Relaxed structures from a DFT study of CH3CH2NHCH3 adsorbed on Rh(111)

They can include metastable forms and reference structures, such as a clean host or a free molecule. Learned potentials proposed many of the starting structures, and made any amorphous part.

A slab (C3H9NRh64), relaxed in rev-vdW-DF2 with the first 32 atoms held:
77
Lattice="10.7803 0 0 -5.3901 9.336 0 0 0 25" pbc="T T F"
Rh 0 1.556 6
Rh 2.695 1.556 6
Rh 5.39 1.556 6
Rh 8.085 1.556 6
Rh -1.347 3.89 6
Rh 1.347 3.89 6
Rh 4.043 3.89 6
Rh 6.738 3.89 6
Rh -2.695 6.224 6
Rh 0 6.224 6
Rh 2.695 6.224 6
Rh 5.39 6.224 6
Rh -4.043 8.558 6
Rh -1.348 8.558 6
Rh 1.348 8.558 6
Rh 4.043 8.558 6
Rh 1.347 0.778 8.2
Rh 4.043 0.778 8.2
Rh 6.738 0.778 8.2
Rh 9.433 0.778 8.2
Rh 0 3.112 8.2
Rh 2.695 3.112 8.2
Rh 5.39 3.112 8.2
Rh 8.085 3.112 8.2
Rh -1.347 5.446 8.2
Rh 1.347 5.446 8.2
Rh 4.043 5.446 8.2
Rh 6.738 5.446 8.2
Rh -2.695 7.78 8.2
Rh 0 7.78 8.2
Rh 2.695 7.78 8.2
Rh 5.39 7.78 8.2
Rh 5.38 0.003 10.364
Rh 8.084 0.002 10.364
Rh 1.342 2.334 10.363
Rh 4.035 2.333 10.364
Rh 6.733 2.337 10.364
Rh 9.431 2.332 10.366
Rh -0.006 4.671 10.365
Rh 2.689 4.671 10.365
Rh 5.387 4.672 10.362
Rh 8.077 4.672 10.361
Rh -4.048 7.016 10.388
Rh -1.357 7.007 10.362
Rh 1.341 7.005 10.366
Rh 4.041 7.005 10.361
Rh -5.387 9.332 10.387
Rh -2.715 9.332 10.389
Rh -0.014 1.581 12.53
Rh 2.695 1.575 12.523
Rh 5.385 1.561 12.532
Rh 8.07 1.562 12.531
Rh -1.359 3.897 12.53
Rh 1.342 3.901 12.53
Rh 4.036 3.895 12.535
Rh 6.729 3.892 12.533
Rh -2.691 6.211 12.524
Rh -0.006 6.227 12.533
Rh 2.686 6.227 12.532
Rh 5.373 6.214 12.522
Rh -1.339 8.559 12.523
Rh 1.339 8.563 12.532
Rh 4.019 8.558 12.524
Rh -4.047 8.57 12.675
H 0.139 1.524 14.834
H -4.095 7.33 14.834
N -4.065 8.361 14.844
H 4.627 8.461 14.999
H -1.973 8.213 15.082
H 2.75 0.501 15.389
C -2.816 8.763 15.529
C 5.499 8.814 15.581
C 0.035 0.976 15.794
H 9.835 1.24 16.213
H 0.815 1.348 16.473
H 5.481 8.291 16.557
H -2.876 8.533 16.608

A slab (C3H9NRh64), relaxed in rev-vdW-DF2 with the first 32 atoms held:
77
Lattice="10.7803 0 0 -5.3901 9.336 0 0 0 25" pbc="T T F"
Rh 0 1.556 6
Rh 2.695 1.556 6
Rh 5.39 1.556 6
Rh 8.085 1.556 6
Rh -1.347 3.89 6
Rh 1.347 3.89 6
Rh 4.043 3.89 6
Rh 6.738 3.89 6
Rh -2.695 6.224 6
Rh 0 6.224 6
Rh 2.695 6.224 6
Rh 5.39 6.224 6
Rh -4.043 8.558 6
Rh -1.348 8.558 6
Rh 1.348 8.558 6
Rh 4.043 8.558 6
Rh 1.347 0.778 8.2
Rh 4.043 0.778 8.2
Rh 6.738 0.778 8.2
Rh 9.433 0.778 8.2
Rh 0 3.112 8.2
Rh 2.695 3.112 8.2
Rh 5.39 3.112 8.2
Rh 8.085 3.112 8.2
Rh -1.347 5.446 8.2
Rh 1.347 5.446 8.2
Rh 4.043 5.446 8.2
Rh 6.738 5.446 8.2
Rh -2.695 7.78 8.2
Rh 0 7.78 8.2
Rh 2.695 7.78 8.2
Rh 5.39 7.78 8.2
Rh 2.689 0.003 10.366
Rh 5.387 0.004 10.362
Rh 8.077 0.007 10.366
Rh 10.774 0.004 10.365
Rh 1.342 2.338 10.366
Rh 4.04 2.338 10.362
Rh 6.731 2.348 10.384
Rh 9.424 2.339 10.362
Rh -0.01 4.672 10.364
Rh 2.693 4.672 10.362
Rh 5.392 4.665 10.386
Rh 8.066 4.663 10.391
Rh -1.355 7.002 10.364
Rh 1.342 7.005 10.365
Rh 4.039 7.001 10.364
Rh 6.733 7.002 10.362
Rh 5.368 1.55 12.522
Rh 8.084 1.546 12.525
Rh -0.004 1.558 12.531
Rh 2.685 1.56 12.533
Rh -1.335 3.897 12.525
Rh 1.34 3.896 12.532
Rh 4.016 3.89 12.526
Rh -2.695 6.24 12.523
Rh -0.005 6.23 12.533
Rh 2.684 6.23 12.533
Rh 5.373 6.242 12.523
Rh -4.051 8.566 12.531
Rh -1.355 8.562 12.535
Rh 1.338 8.56 12.533
Rh 4.033 8.561 12.532
Rh 6.738 3.898 12.668
H 7.77 2.043 14.831
N 6.629 3.803 14.835
H 5.724 3.314 14.914
H 5.676 5.678 15.04
H 7.436 5.684 15.349
H 8.623 3.489 15.408
C 7.667 2.944 15.468
C 6.505 5.119 15.5
H 6.308 5.006 16.579
H 6.363 2.003 16.933
C 7.338 2.513 16.893
H 8.1 1.798 17.234
H 7.327 3.351 17.602

A slab (C3H9NRh64), relaxed in rev-vdW-DF2 with the first 32 atoms held:
77
Lattice="10.7803 0 0 -5.3901 9.336 0 0 0 25" pbc="T T F"
Rh 0 1.556 6
Rh 2.695 1.556 6
Rh 5.39 1.556 6
Rh 8.085 1.556 6
Rh -1.347 3.89 6
Rh 1.347 3.89 6
Rh 4.043 3.89 6
Rh 6.738 3.89 6
Rh -2.695 6.224 6
Rh 0 6.224 6
Rh 2.695 6.224 6
Rh 5.39 6.224 6
Rh -4.043 8.558 6
Rh -1.348 8.558 6
Rh 1.348 8.558 6
Rh 4.043 8.558 6
Rh 1.347 0.778 8.2
Rh 4.043 0.778 8.2
Rh 6.738 0.778 8.2
Rh 9.433 0.778 8.2
Rh 0 3.112 8.2
Rh 2.695 3.112 8.2
Rh 5.39 3.112 8.2
Rh 8.085 3.112 8.2
Rh -1.347 5.446 8.2
Rh 1.347 5.446 8.2
Rh 4.043 5.446 8.2
Rh 6.738 5.446 8.2
Rh -2.695 7.78 8.2
Rh 0 7.78 8.2
Rh 2.695 7.78 8.2
Rh 5.39 7.78 8.2
Rh -0.003 0.005 10.363
Rh 2.687 0.007 10.363
Rh 5.385 0.004 10.364
Rh 8.08 0.003 10.365
Rh -1.35 2.338 10.361
Rh 1.34 2.35 10.386
Rh 4.034 2.34 10.361
Rh 6.732 2.338 10.365
Rh -2.697 4.671 10.363
Rh 0.002 4.664 10.389
Rh 2.676 4.663 10.392
Rh 5.38 4.672 10.364
Rh -1.351 7.001 10.363
Rh 1.342 7.001 10.363
Rh 4.036 7.003 10.364
Rh 6.732 7.005 10.363
Rh 2.696 1.544 12.518
Rh -0.021 1.553 12.523
Rh 5.386 1.558 12.53
Rh 8.076 1.56 12.533
Rh -1.373 3.887 12.527
Rh 4.057 3.895 12.524
Rh 6.73 3.896 12.532
Rh -2.709 6.229 12.53
Rh -0.016 6.243 12.525
Rh 2.697 6.24 12.525
Rh 5.386 6.23 12.532
Rh -4.052 8.56 12.531
Rh -1.357 8.563 12.527
Rh 1.342 8.569 12.529
Rh 4.036 8.564 12.536
Rh 1.352 3.897 12.688
H -0.167 6.19 14.767
H 2.03 1.821 14.93
N 1.342 3.829 14.877
H 0.37 3.53 15.031
H 2.324 5.692 15.057
H 3.279 3.064 15.247
C 2.233 2.782 15.43
C 1.55 5.122 15.602
C 0.274 5.922 15.751
H -0.493 5.365 16.312
H 0.478 6.866 16.275
H 2.066 2.671 16.517
H 1.958 4.889 16.602
